Relaxed structures: Pbam Y4C5(100) on Pnma MoO3(100)

1 cell of Y4C5(100) on 3 of MoO3(100), with [001] along [010]; the film is strained by +0.7% and −2.0% in the plane and +0.5% along its normal. The learned potential PET-MAD placed the film on the substrate, for up to three pairs of terminations. DFT then relaxed up to 6 Å on each side of the interface, with the rest of the substrate held and the rest of the film rigid, and the same atoms of each slab alone.

The interface (20 C, 18 Mo, 54 O and 16 Y atoms), relaxed in r2SCAN+rVV10:
108
Lattice="3.6869 0 0 0 11.7044 0 0 0 48" pbc="T T F"
O 0.919 0.112 7.2
O 0.919 4.014 7.2
O 0.919 7.915 7.2
Mo 0.919 0.282 8.857
Mo 0.919 4.184 8.857
Mo 0.919 8.085 8.857
O 0.918 2.015 9.073
O 0.918 5.917 9.073
O 0.918 9.818 9.073
O 2.762 3.886 9.398
O 2.762 7.787 9.398
O 2.762 11.689 9.398
O 0.917 0.001 11.235
O 0.917 3.903 11.235
O 0.917 7.804 11.235
O 2.76 1.88 11.535
O 2.76 5.781 11.535
O 2.76 9.682 11.535
Mo 2.764 3.609 11.762
Mo 2.764 7.511 11.762
Mo 2.764 11.412 11.762
O 2.765 3.767 13.427
O 2.765 7.669 13.427
O 2.765 11.57 13.427
O 0.922 1.817 14.022
O 0.922 5.718 14.022
O 0.922 9.62 14.022
Mo 0.922 1.651 15.688
Mo 0.922 5.553 15.688
Mo 0.922 9.454 15.688
O 0.922 3.819 15.91
O 0.922 7.721 15.91
O 0.922 11.622 15.91
O 2.765 1.95 16.219
O 2.765 5.852 16.219
O 2.765 9.753 16.219
O 0.922 1.951 18.039
O 0.922 5.852 18.039
O 0.922 9.754 18.039
O 2.765 0.082 18.347
O 2.765 3.984 18.347
O 2.765 7.885 18.347
Mo 2.765 2.25 18.57
Mo 2.765 6.152 18.57
Mo 2.765 10.053 18.57
O 2.765 2.085 20.236
O 2.765 5.986 20.236
O 2.765 9.888 20.236
O 0.922 0.134 20.83
O 0.922 4.035 20.83
O 0.922 7.937 20.83
Mo 0.953 0.128 22.498
Mo 0.964 4.057 22.482
Mo 0.841 7.956 22.488
O 0.905 5.948 22.698
O 0.889 9.915 22.728
O 0.96 2.158 22.752
O 2.807 0.216 23.163
O 2.814 4.06 23.219
O 2.673 7.935 23.177
O 0.772 7.706 24.783
O 1.022 0.192 25.014
O 1.014 4.006 24.959
O 2.784 9.914 25.03
Mo 2.858 3.656 25.196
Mo 2.486 8.171 25.302
Mo 2.863 0.019 25.507
O 2.845 2.041 25.834
O 2.922 4.856 26.576
O 3.046 7.265 26.803
O 1.384 8.947 27.056
O 3.026 11.338 27.204
Y 1.126 5.967 27.469
Y 3.23 9.208 28.16
C 1.192 3.694 28.423
C 1.241 2.605 29.041
C 3.156 6.415 29.513
Y 3.08 4.193 30.012
C 1.325 9.351 30.167
C 1.294 10.622 30.213
Y 1.301 7.05 30.868
Y 1.275 1.206 31.065
C 1.262 3.525 31.774
Y 3.132 10.109 32.001
C 1.263 4.768 32.169
C 3.122 0.708 32.675
C 1.285 8.382 33.268
Y 3.117 3.021 33.411
C 1.283 9.666 33.601
Y 1.279 0.232 34.294
Y 1.284 6.081 34.371
C 1.284 3.821 35.067
C 1.282 2.527 35.35
Y 3.126 8.9 35.279
C 3.125 6.596 35.982
Y 3.126 4.263 36.669
C 1.286 10.633 36.653
C 1.284 9.335 36.891
Y 1.282 1.209 37.631
Y 1.281 7.044 37.645
C 1.285 3.424 38.351
C 1.281 4.748 38.433
Y 3.129 10.086 38.59
C 3.125 0.765 39.369
C 1.288 8.626 39.613
Y 3.128 3.155 39.864
C 1.286 9.704 40.283
Y 1.281 0.329 40.858

The strained slab of Pbam Y4C5(100) alone (20 C and 16 Y atoms), relaxed in r2SCAN+rVV10:
36
Lattice="3.6869 0 0 0 11.7044 0 0 0 26.88" pbc="T T F"
Y 1.354 5.889 6.89
C 1.354 3.598 7.46
Y 3.197 8.726 7.859
C 1.353 2.526 8.144
C 3.197 6.405 8.341
Y 3.197 4.008 9.159
C 1.353 9.107 9.345
C 1.353 10.424 9.34
Y 1.352 1.002 10.143
Y 1.354 6.85 10.097
C 1.353 3.302 10.907
C 1.352 4.609 11.091
Y 3.196 9.913 11.065
C 3.195 0.536 11.812
C 1.354 8.206 12.28
Y 3.196 2.822 12.475
C 1.353 9.452 12.711
Y 1.35 0.018 13.404
Y 1.354 5.868 13.481
C 1.354 3.607 14.177
Y 3.197 8.686 14.389
C 1.353 2.314 14.46
C 3.196 6.383 15.092
Y 3.196 4.049 15.779
C 1.357 10.419 15.763
C 1.354 9.121 16.001
Y 1.353 0.996 16.741
Y 1.351 6.83 16.755
C 1.355 3.21 17.461
C 1.351 4.534 17.543
Y 3.199 9.873 17.7
C 3.196 0.552 18.479
C 1.358 8.412 18.723
Y 3.198 2.942 18.974
C 1.357 9.491 19.392
Y 1.352 0.116 19.968
